Relaxed point defects in In3GaSb4 (I-42m)

Each is one defect in a periodic cell, named by the atoms that it adds and removes. Nearby atoms may have rearranged, and its site needn't be the most stable one. Unless it was free, the lattice is the bulk crystal's, which may come from another functional.

One interstitial As atom (AsGa6In18Sb24, charge -3), loosely relaxed in r2SCAN+rVV10:
49
Lattice="3.2096 -9.6289 -6.4066 3.2096 9.6289 -6.4066 9.6289 -3.2096 6.4066" pbc="T T T"
In 6.291 -3.119 -9.631
Sb 7.867 -4.69 -7.879
Sb 4.829 -1.559 -7.863
Sb 11.235 -1.54 -7.913
Sb 7.72 1.427 -7.947
Sb 4.9 4.931 -7.808
Ga 6.455 -6.385 -6.385
Ga 6.378 -0.143 -6.252
In 9.356 2.996 -6.321
In 9.66 -3.213 -6.191
Sb 14.453 -1.529 -4.909
Sb 4.859 1.58 -4.907
Sb 11.386 1.562 -4.905
Sb 8.001 -7.91 -4.832
Sb 4.942 -4.844 -4.837
Sb 7.943 4.931 -4.789
Sb 4.906 8.019 -4.826
Sb 11.495 -4.764 -4.68
Sb 8.054 -1.42 -4.676
In 3.176 -6.285 -3.199
In 9.628 -6.288 -3.162
In 3.232 0.091 -3.2
In 6.199 3.384 -3.188
In 6.401 -9.533 -3.145
In 6.46 -3.169 -3.118
In 12.845 3.191 -3.086
In 9.688 0.37 -3.036
In 12.98 -2.858 -2.857
Sb 10.246 -2.556 -2.162
Sb 11.134 -8.098 -1.579
Sb 1.69 1.779 -1.575
Sb 4.75 -1.6 -1.525
Sb 7.923 1.938 -1.534
Sb 11.11 4.761 -1.518
Sb 7.798 -4.988 -1.42
In 13.207 -0.783 -0.924
As 10.631 -0.317 -0.671
In 0.058 0.016 -0.082
Ga 9.66 -9.679 -0.031
In 12.786 -6.47 0.04
Ga 3.256 -3.135 0.049
In 6.485 0.047 -0.005
Ga 9.442 -3.515 0.1
Ga 9.577 3.237 0.129
Sb 11.374 1.68 1.315
Sb 8.195 -1.625 1.538
Sb 11.172 -4.785 1.654
In 9.757 0.222 3.099
In 6.466 -3.097 3.217

One interstitial As atom (AsGa6In18Sb24, charge -1), loosely relaxed in r2SCAN+rVV10:
49
Lattice="3.2096 -9.6289 -6.4066 3.2096 9.6289 -6.4066 9.6289 -3.2096 6.4066" pbc="T T T"
In 6.392 -3.22 -9.612
In 9.591 0.009 -9.58
In 6.342 3.237 -9.596
Sb 4.872 -1.526 -7.962
Sb 7.899 1.565 -7.951
Sb 4.801 4.939 -7.974
Sb 7.91 -4.88 -7.921
Sb 11.137 -1.538 -7.791
In 3.282 -3.258 -6.387
Ga 6.368 0.034 -6.403
Ga 12.797 0.008 -6.386
Ga 6.33 6.438 -6.398
Ga 6.397 -6.39 -6.325
In 9.505 -3.224 -6.268
Sb 7.884 -7.948 -4.879
Sb 14.37 -1.535 -4.899
Sb 4.847 1.573 -4.861
Sb 11.299 1.583 -4.875
Sb 7.911 4.926 -4.903
Sb 4.827 7.978 -4.866
Sb 4.881 -4.894 -4.815
Sb 11.235 -4.939 -4.821
Sb 7.839 -1.495 -4.803
In 12.856 -3.238 -3.277
In 9.604 0.049 -3.253
In 9.594 -6.526 -3.168
In 3.116 0.067 -3.215
In 6.4 3.253 -3.192
In 6.35 -3.197 -3.149
Sb 11.198 -1.651 -1.68
Sb 8.074 -4.771 -1.603
Sb 4.607 -1.681 -1.589
Sb 8.087 1.695 -1.564
Sb 11.009 4.815 -1.573
Sb 11.183 -8.095 -1.468
Sb 1.688 1.78 -1.498
Ga 9.727 -3.268 -0.225
In 6.298 0.019 -0.172
In 6.395 -6.392 -0.009
In 12.791 0.007 -0.026
Ga 9.595 3.24 0.019
Sb 11.237 -4.797 1.474
Sb 11.116 1.681 1.517
Sb 8.991 -2.535 2.095
As 6.96 -0.588 2.209
In 9.565 -6.303 3.194
In 6.235 -3.036 3.155
In 9.581 0.035 3.156
In 9.612 -3.193 6.325

One interstitial As atom (AsGa6In18Sb24, charge +1), loosely relaxed in r2SCAN+rVV10:
49
Lattice="3.2096 -9.6289 -6.4066 3.2096 9.6289 -6.4066 9.6289 -3.2096 6.4066" pbc="T T T"
In 6.481 -3.263 -9.568
In 6.393 3.243 -9.572
In 9.444 -0.016 -9.432
Sb 8.009 -4.898 -7.875
Sb 4.951 -1.557 -7.946
Sb 11.328 -1.451 -7.942
Sb 4.841 4.891 -7.913
Sb 7.853 1.594 -7.829
In 9.69 -3.177 -6.405
In 3.258 -9.543 -6.343
Ga 6.288 -6.182 -6.333
Ga 6.362 0.014 -6.331
In 3.211 3.211 -6.347
Ga 6.345 6.352 -6.305
Sb 11.354 -4.898 -4.908
Sb 7.981 -1.515 -4.873
Sb 11.351 1.588 -4.885
Sb 4.753 -4.727 -4.813
Sb 14.374 -1.492 -4.849
Sb 4.862 1.522 -4.779
Sb 7.94 4.87 -4.773
Sb 4.862 7.958 -4.818
Sb 7.517 -7.725 -4.63
In 9.693 -6.532 -3.312
In 9.807 -0.116 -3.287
In 12.927 -3.274 -3.232
In 6.517 -3.224 -3.202
In 3.154 -0.034 -3.205
In 6.445 3.112 -3.07
Sb 11.22 -8.142 -1.599
Sb 8.155 -4.826 -1.604
Sb 4.613 -1.857 -1.613
Sb 11.295 -1.727 -1.567
Sb 8.477 1.719 -1.612
Sb 11.27 4.968 -1.637
Sb 1.824 1.677 -1.413
Ga 9.7 -3.268 -0.155
In 12.774 -6.347 -0.057
Ga 9.845 3.402 -0.062
Ga 9.675 -9.567 0.006
In 6.417 -6.369 0.027
In 5.497 0.132 0.04
As 7.86 0.777 0.784
Sb 11.115 -4.726 1.513
Sb 8.383 -1.711 1.51
Sb 11.197 1.715 1.551
In 6.404 -3.042 3.115
In 9.637 -6.386 3.231
In 9.837 -0.055 3.306

One interstitial As atom (AsGa6In18Sb24, charge -2, atomic moments summing to 0.5 μB), loosely relaxed in r2SCAN+rVV10:
49
Lattice="3.2096 -9.6289 -6.4066 3.2096 9.6289 -6.4066 9.6289 -3.2096 6.4066" pbc="T T T"
In 6.3 -3.106 -9.604
Sb 7.748 1.438 -7.958
Sb 7.869 -4.686 -7.862
Sb 11.254 -1.54 -7.925
Sb 4.905 4.905 -7.881
Sb 4.845 -1.536 -7.834
Ga 6.454 -6.401 -6.397
In 9.37 3.014 -6.333
In 9.673 -3.192 -6.202
Ga 6.41 -0.12 -6.248
Sb 4.966 -4.83 -4.862
Sb 14.446 -1.497 -4.886
Sb 4.878 1.555 -4.876
Sb 11.372 1.572 -4.908
Sb 7.995 -7.923 -4.842
Sb 7.945 4.93 -4.803
Sb 4.901 8.002 -4.822
Sb 11.475 -4.77 -4.672
Sb 8.065 -1.415 -4.667
In 6.412 -9.549 -3.155
In 3.233 -6.285 -3.225
In 9.62 -6.311 -3.164
In 3.203 0.082 -3.184
In 6.204 3.416 -3.19
In 6.453 -3.159 -3.125
In 12.816 3.204 -3.095
In 9.693 0.374 -3.036
In 13.005 -2.896 -2.894
Sb 10.317 -2.567 -2.181
Sb 11.14 -8.103 -1.585
Sb 1.658 1.765 -1.557
Sb 4.722 -1.623 -1.526
Sb 7.912 1.94 -1.533
Sb 11.09 4.768 -1.515
Sb 7.81 -4.975 -1.441
In 13.146 -0.706 -0.781
As 10.585 -0.323 -0.642
Ga 9.648 -9.666 -0.026
In 12.782 -6.468 0.032
Ga 3.227 -3.17 0.049
In 0.032 -0.001 -0.043
In 6.464 0.036 -0.018
Ga 9.465 -3.538 0.084
Ga 9.573 3.239 0.126
Sb 11.367 1.704 1.344
Sb 8.209 -1.632 1.497
Sb 11.171 -4.795 1.653
In 9.75 0.198 3.093
In 6.476 -3.093 3.192

One interstitial As atom (AsGa6In18Sb24, atomic moments summing to 0.5 μB), loosely relaxed in r2SCAN+rVV10:
49
Lattice="3.2096 -9.6289 -6.4066 3.2096 9.6289 -6.4066 9.6289 -3.2096 6.4066" pbc="T T T"
In 6.393 -3.206 -9.631
In 9.556 0.043 -9.614
In 6.341 3.243 -9.609
Sb 7.909 -4.879 -7.957
Sb 4.879 -1.519 -7.978
Sb 7.889 1.574 -7.957
Sb 4.815 4.935 -7.97
Sb 11.115 -1.498 -7.831
Ga 6.379 -6.364 -6.374
In 3.296 -3.245 -6.404
Ga 6.376 0.028 -6.412
Ga 12.793 0.001 -6.395
Ga 6.343 6.444 -6.401
In 9.506 -3.231 -6.31
Sb 7.858 -7.923 -4.909
Sb 14.349 -1.529 -4.892
Sb 4.854 1.558 -4.87
Sb 11.284 1.564 -4.88
Sb 7.912 4.919 -4.904
Sb 4.826 7.985 -4.885
Sb 4.876 -4.892 -4.828
Sb 11.239 -4.915 -4.841
Sb 7.858 -1.5 -4.828
In 12.838 -3.23 -3.258
In 9.557 -6.474 -3.209
In 6.354 -3.184 -3.17
In 3.158 0.029 -3.222
In 9.601 0.027 -3.244
In 6.397 3.236 -3.204
In 9.41 6.499 -3.138
Sb 8.055 -4.755 -1.597
Sb 4.652 -1.675 -1.555
Sb 11.183 -1.653 -1.645
Sb 8.081 1.683 -1.569
Sb 11.052 4.771 -1.559
Sb 11.126 -8.037 -1.468
Sb 1.683 1.736 -1.527
Ga 9.731 -3.293 -0.194
In 6.322 0.041 -0.112
In 6.392 -6.401 -0.014
In 12.807 0 -0.027
Ga 9.569 3.226 0.009
Sb 11.242 -4.817 1.482
Sb 11.126 1.686 1.498
Sb 8.97 -2.527 2.142
As 7.049 -0.641 2.277
In 9.579 -6.351 3.18
In 9.626 0.137 3.264
In 9.587 -3.183 6.344
